Relaxed structures: Fm-3m MgO(100) on Fm-3m CaO(100)

5 cells of MgO(100) on 4 of CaO(100), with [031] along [011]; the film is strained by +2.4% and +2.4% in the plane and −1.1% along its normal. The learned potential PET-MAD placed the film on the substrate, for up to three pairs of terminations. DFT then relaxed up to 6 Å on each side of the interface, with the rest of the substrate held and the rest of the film rigid, and the same atoms of each slab alone.

The interface (32 Ca, 45 Mg and 77 O atoms), relaxed in r2SCAN+rVV10:
154
Lattice="6.7783 0 0 0 6.7783 0 0 0 50.4" pbc="T T F"
Ca 1.696 1.692 7.165
Ca 5.085 1.692 7.165
O -0.001 3.386 7.196
O 3.389 3.386 7.196
Ca 1.696 5.081 7.165
Ca 5.085 5.081 7.165
O -0.001 6.775 7.196
O 3.389 6.775 7.196
O 1.694 1.694 9.54
O 5.083 1.694 9.54
Ca 0.001 3.388 9.531
Ca 3.39 3.388 9.531
O 1.694 5.084 9.54
O 5.083 5.084 9.54
Ca 0.001 6.777 9.531
Ca 3.39 6.777 9.531
O 0 0 11.922
O 3.389 0 11.922
Ca 1.695 1.695 11.922
Ca 5.084 1.695 11.922
O 0 3.389 11.922
O 3.389 3.389 11.922
Ca 1.695 5.084 11.922
Ca 5.084 5.084 11.922
Ca 0 0 14.319
Ca 3.389 0 14.319
O 1.695 1.695 14.319
O 5.084 1.695 14.319
Ca 0 3.389 14.319
Ca 3.389 3.389 14.319
O 1.695 5.084 14.319
O 5.084 5.084 14.319
O 0 0 16.715
O 3.389 0 16.715
Ca 1.695 1.695 16.715
Ca 5.084 1.695 16.715
O 0 3.389 16.715
O 3.389 3.389 16.715
Ca 1.695 5.084 16.715
Ca 5.084 5.084 16.715
Ca 0 0 19.112
Ca 3.389 0 19.112
O 1.695 1.695 19.112
O 5.084 1.695 19.112
Ca 0 3.389 19.112
Ca 3.389 3.389 19.112
O 1.695 5.084 19.112
O 5.084 5.084 19.112
Ca 1.697 1.696 21.495
Ca 5.08 1.698 21.495
O 0.02 3.394 21.508
O 3.377 3.41 21.504
Ca 1.69 5.074 21.502
Ca 5.076 5.076 21.494
O 0.007 6.752 21.514
O 3.361 6.767 21.51
O 1.732 1.705 23.806
O 5.102 1.702 23.769
O 5.043 5.103 23.796
Ca 3.321 0.067 23.866
Ca 0.067 3.292 23.888
Ca 3.453 3.456 23.897
Ca 6.694 6.696 23.858
O 1.651 5.058 24.098
Mg 1.553 4.974 26.333
O 2.277 0.178 26.607
O 0.765 2.912 26.581
O 3.568 4.173 26.569
O 6.304 5.684 26.617
O 4.904 1.52 26.743
Mg 2.858 2.157 26.704
Mg 5.547 3.557 26.733
Mg 4.312 6.267 26.738
Mg 0.153 0.919 26.762
Mg 2.209 0.143 28.723
O 2.857 2.214 28.74
Mg 0.852 2.94 28.723
O 5.587 3.589 28.747
Mg 3.521 4.244 28.721
O 1.536 4.926 28.725
Mg 6.32 5.601 28.726
O 0.193 0.873 28.758
Mg 4.904 1.535 28.769
O 4.246 6.253 28.751
O 2.21 0.177 30.811
Mg 0.18 0.864 30.813
O 4.913 1.536 30.811
Mg 2.871 2.211 30.813
O 0.844 2.899 30.812
Mg 5.59 3.578 30.813
O 3.557 4.241 30.812
Mg 1.529 4.926 30.814
O 6.278 5.607 30.811
Mg 4.242 6.269 30.813
Mg 2.204 0.18 32.885
O 0.17 0.858 32.885
Mg 4.915 1.536 32.885
O 2.882 2.213 32.885
Mg 0.848 2.891 32.885
O 5.593 3.569 32.885
Mg 3.56 4.247 32.885
O 1.526 4.925 32.885
Mg 6.271 5.603 32.885
O 4.237 6.28 32.885
O 2.204 0.18 34.955
Mg 0.17 0.858 34.955
O 4.915 1.536 34.955
Mg 2.882 2.213 34.955
O 0.848 2.891 34.955
Mg 5.593 3.569 34.955
O 3.56 4.247 34.955
Mg 1.526 4.925 34.955
O 6.271 5.603 34.955
Mg 4.237 6.28 34.955
Mg 2.204 0.18 37.024
O 0.17 0.858 37.024
Mg 4.915 1.536 37.024
O 2.882 2.213 37.024
Mg 0.848 2.891 37.024
O 5.593 3.569 37.024
Mg 3.56 4.247 37.024
O 1.526 4.925 37.024
Mg 6.271 5.603 37.024
O 4.237 6.28 37.024
O 2.202 0.179 39.081
Mg 0.167 0.857 39.096
O 4.913 1.535 39.081
Mg 2.878 2.212 39.096
O 0.846 2.89 39.081
Mg 5.59 3.568 39.096
O 3.557 4.246 39.081
Mg 1.522 4.924 39.096
O 6.269 5.602 39.081
Mg 4.234 6.279 39.096
O 0.167 0.856 41.149
O 2.878 2.212 41.149
O 5.59 3.568 41.149
O 1.523 4.923 41.149
O 4.234 6.279 41.149
Mg 2.202 0.179 41.167
Mg 4.913 1.535 41.167
Mg 0.846 2.891 41.167
Mg 3.557 4.246 41.167
Mg 6.269 5.602 41.167
Mg 0.168 0.856 43.228
Mg 2.879 2.212 43.228
Mg 5.59 3.567 43.228
Mg 1.523 4.923 43.228
Mg 4.235 6.279 43.228
O 2.201 0.178 43.251
O 4.912 1.534 43.251
O 0.845 2.89 43.251
O 3.557 4.245 43.251
O 6.268 5.601 43.251

The strained slab of Fm-3m MgO(100) alone (45 Mg and 45 O atoms), relaxed in r2SCAN+rVV10:
90
Lattice="6.7783 0 0 0 6.7783 0 0 0 30.24" pbc="T T F"
O 2.195 0.171 6.809
O 4.906 1.526 6.809
O 0.839 2.882 6.809
O 3.551 4.238 6.809
O 6.262 5.593 6.809
Mg 0.162 0.848 6.853
Mg 2.873 2.204 6.853
Mg 5.584 3.56 6.853
Mg 1.517 4.915 6.853
Mg 4.229 6.271 6.853
Mg 2.195 0.171 8.902
O 0.162 0.848 8.909
Mg 4.906 1.526 8.902
O 2.873 2.204 8.909
Mg 0.839 2.882 8.902
O 5.584 3.56 8.909
Mg 3.551 4.238 8.902
O 1.517 4.915 8.909
Mg 6.262 5.593 8.902
O 4.229 6.271 8.909
O 2.195 0.171 10.978
Mg 0.162 0.848 10.979
O 4.907 1.526 10.978
Mg 2.873 2.204 10.979
O 0.84 2.882 10.978
Mg 5.584 3.56 10.979
O 3.551 4.238 10.978
Mg 1.517 4.915 10.979
O 6.262 5.593 10.978
Mg 4.229 6.271 10.979
Mg 2.195 0.171 13.05
O 0.162 0.848 13.05
Mg 4.907 1.526 13.05
O 2.873 2.204 13.05
Mg 0.84 2.882 13.05
O 5.585 3.56 13.05
Mg 3.551 4.238 13.05
O 1.518 4.916 13.05
Mg 6.262 5.593 13.05
O 4.229 6.271 13.05
O 2.195 0.171 15.12
Mg 0.162 0.848 15.12
O 4.907 1.526 15.12
Mg 2.873 2.204 15.12
O 0.84 2.882 15.12
Mg 5.585 3.56 15.12
O 3.551 4.238 15.12
Mg 1.518 4.916 15.12
O 6.262 5.593 15.12
Mg 4.229 6.271 15.12
Mg 2.195 0.171 17.19
O 0.162 0.848 17.19
Mg 4.907 1.526 17.19
O 2.873 2.204 17.19
Mg 0.84 2.882 17.19
O 5.585 3.56 17.19
Mg 3.551 4.238 17.19
O 1.518 4.916 17.19
Mg 6.262 5.593 17.19
O 4.229 6.271 17.19
O 2.193 0.17 19.247
O 4.904 1.526 19.247
O 0.837 2.881 19.247
O 3.549 4.237 19.247
O 6.26 5.593 19.247
Mg 0.158 0.847 19.262
Mg 2.87 2.203 19.262
Mg 5.581 3.559 19.262
Mg 1.514 4.914 19.262
Mg 4.225 6.27 19.262
Mg 2.193 0.17 21.333
O 0.158 0.847 21.315
Mg 4.904 1.526 21.333
O 2.87 2.203 21.315
Mg 0.838 2.881 21.333
O 5.581 3.559 21.315
Mg 3.549 4.237 21.333
O 1.514 4.914 21.315
Mg 6.26 5.593 21.333
O 4.225 6.27 21.315
O 2.192 0.169 23.416
Mg 0.159 0.847 23.394
O 4.904 1.525 23.416
Mg 2.87 2.202 23.394
O 0.837 2.881 23.416
Mg 5.582 3.558 23.394
O 3.548 4.236 23.416
Mg 1.515 4.914 23.394
O 6.259 5.592 23.416
Mg 4.226 6.269 23.394
